Relaxed crystal structures

KCrP2S7 (C2), relaxed in PBE:
{"group": "C2", "cell": {"a": 8.64, "b": 9.794, "c": 6.589, "beta": 96.95}, "sites": [["K", "2a", 0, 0, 0], ["Cr", "2b", 0, 0.3979, 0.5], ["P", "4c", 0.2035, 0.7419, 0.5745], ["S", "2b", 0, 0.8686, 0.5], ["S", "4c", 0.15, 0.5664, 0.7152], ["S", "4c", 0.1625, 0.3683, 0.2297], ["S", "4c", 0.1756, 0.23, 0.6721]]}

BaCrS2 (P4/nmm), relaxed in PBE:
{"group": "P4/nmm", "origin": 2, "cell": {"a": 4.584, "c": 9.151}, "sites": [["Ba", "2c", 0.25, 0.25, 0.3108], ["Cr", "2c", 0.25, 0.25, 0.9147], ["S", "2a", 0.75, 0.25, 0], ["S", "2c", 0.25, 0.25, 0.6526]]}

LiCrS2 (P-3m1), relaxed in PBE:
{"group": "P-3m1", "cell": {"a": 3.456, "c": 6.032}, "sites": [["Cr", "1a", 0, 0, 0], ["Li", "1b", 0, 0, 0.5], ["S", "2d", "1/3", "2/3", 0.2243]]}

Cs2Cr3S4 (Fmm2), relaxed in PBE:
{"group": "Fmm2", "cell": {"a": 10.193, "b": 15.985, "c": 6.096}, "sites": [["Cs", "8c", 0, 0.1695, 0], ["Cr", "4a", 0, 0, 0.4681], ["Cr", "8d", 0.2382, 0, 0.2523], ["S", "16e", 0.1681, 0.1007, 0.5108]]}

Cs2CrS2 (Ibam), relaxed in PBE:
{"group": "Ibam", "cell": {"a": 7.285, "b": 14.407, "c": 6.321}, "sites": [["Cs", "8j", 0.1671, 0.3517, 0], ["Cr", "4a", 0, 0, 0.25], ["S", "8j", 0.1442, 0.1003, 0]]}

K2CrS2 (Immm), relaxed in PBE:
{"group": "Immm", "cell": {"a": 9.585, "b": 7.354, "c": 3.628}, "sites": [["Cr", "2a", 0, 0, 0], ["K", "4f", 0.3184, 0, 0.5], ["S", "4h", 0, 0.2185, 0.5]]}

Cs2PtCr2S4 (Fmmm), relaxed in PBE:
{"group": "Fmmm", "cell": {"a": 5.987, "b": 10.784, "c": 15.658}, "sites": [["Cs", "8i", 0, 0, 0.3374], ["Pt", "4a", 0, 0, 0], ["Cr", "8e", 0.25, 0.25, 0], ["S", "16m", 0, 0.1626, 0.1021]]}

Cs2Pt2CrS4 (Cmcm), relaxed in PBE:
{"group": "Cmcm", "cell": {"a": 14.851, "b": 10.9, "c": 6.307}, "sites": [["Cs", "8g", 0.3415, 0.2435, 0.25], ["Cr", "4a", 0, 0, 0], ["Pt", "4b", 0, 0.5, 0], ["Pt", "4c", 0, 0.2399, 0.25], ["S", "8g", 0.1074, 0.0792, 0.25], ["S", "8g", 0.0992, 0.4101, 0.25]]}

Cs2Ni2CrS4 (Cmcm), relaxed in PBE:
{"group": "Cmcm", "cell": {"a": 15.604, "b": 10.244, "c": 5.965}, "sites": [["Cs", "8g", 0.3386, 0.2437, 0.25], ["Cr", "4a", 0, 0, 0], ["Ni", "4b", 0, 0.5, 0], ["Ni", "4c", 0, 0.2528, 0.25], ["S", "8g", 0.1002, 0.0958, 0.25], ["S", "8g", 0.0905, 0.4184, 0.25]]}

Cs2Pd2CrS4 (Cmcm), relaxed in PBE:
{"group": "Cmcm", "cell": {"a": 15.142, "b": 10.781, "c": 6.209}, "sites": [["Cs", "8g", 0.3383, 0.2439, 0.25], ["Cr", "4a", 0, 0, 0], ["Pd", "4b", 0, 0.5, 0], ["Pd", "4c", 0, 0.2448, 0.25], ["S", "8g", 0.1053, 0.0818, 0.25], ["S", "8g", 0.1005, 0.413, 0.25]]}

Cs2PtCr2S4 (Cmme), relaxed in PBE:
{"group": "Cmme", "cell": {"a": 15.587, "b": 10.196, "c": 6.31}, "sites": [["Cs", "8n", 0.3343, 0.25, 0.263], ["Cr", "4c", 0, 0, 0], ["Pt", "4d", 0, 0, 0.5], ["Cr", "4g", 0, 0.25, 0.2166], ["S", "16o", 0.1019, 0.079, 0.2506]]}

Cs4Pt3Cr3S8 (Cmm2), relaxed in PBE:
{"group": "Cmm2", "cell": {"a": 15.338, "b": 10.443, "c": 6.298}, "sites": [["Cs", "4d", 0.3444, 0, 0.258], ["Cs", "4d", 0.1684, 0, 0.7318], ["Cr", "2a", 0, 0, 0.21], ["Cr", "4e", 0, 0.232, -0.0039], ["Pt", "2b", 0, 0.5, 0.7785], ["Pt", "4e", 0, 0.2398, 0.5024], ["S", "8f", 0.1041, 0.1657, 0.2512], ["S", "8f", 0.1, 0.3283, 0.75]]}

Cs4Ni3Cr3S8 (Cmm2), relaxed in PBE:
{"group": "Cmm2", "cell": {"a": 15.731, "b": 10.078, "c": 6.058}, "sites": [["Cs", "4d", 0.3389, 0, 0.258], ["Cs", "4d", 0.1682, 0, 0.7508], ["Cr", "2a", 0, 0, 0.2302], ["Cr", "4e", 0, 0.2365, 0.0062], ["Ni", "2b", 0, 0.5, 0.7635], ["Ni", "4e", 0, 0.2489, 0.5121], ["S", "8f", 0.0992, 0.1717, 0.2766], ["S", "8f", 0.0937, 0.3352, 0.7474]]}

Ba3CrS5 (P63/mcm), relaxed in PBE:
{"group": "P6_3/mcm", "cell": {"a": 9.258, "c": 6.068}, "sites": [["Ba", "6g", 0.3784, 0, 0.25], ["Cr", "2b", 0, 0, 0], ["S", "4d", "1/3", "2/3", 0], ["S", "6g", 0.7914, 0, 0.25]]}
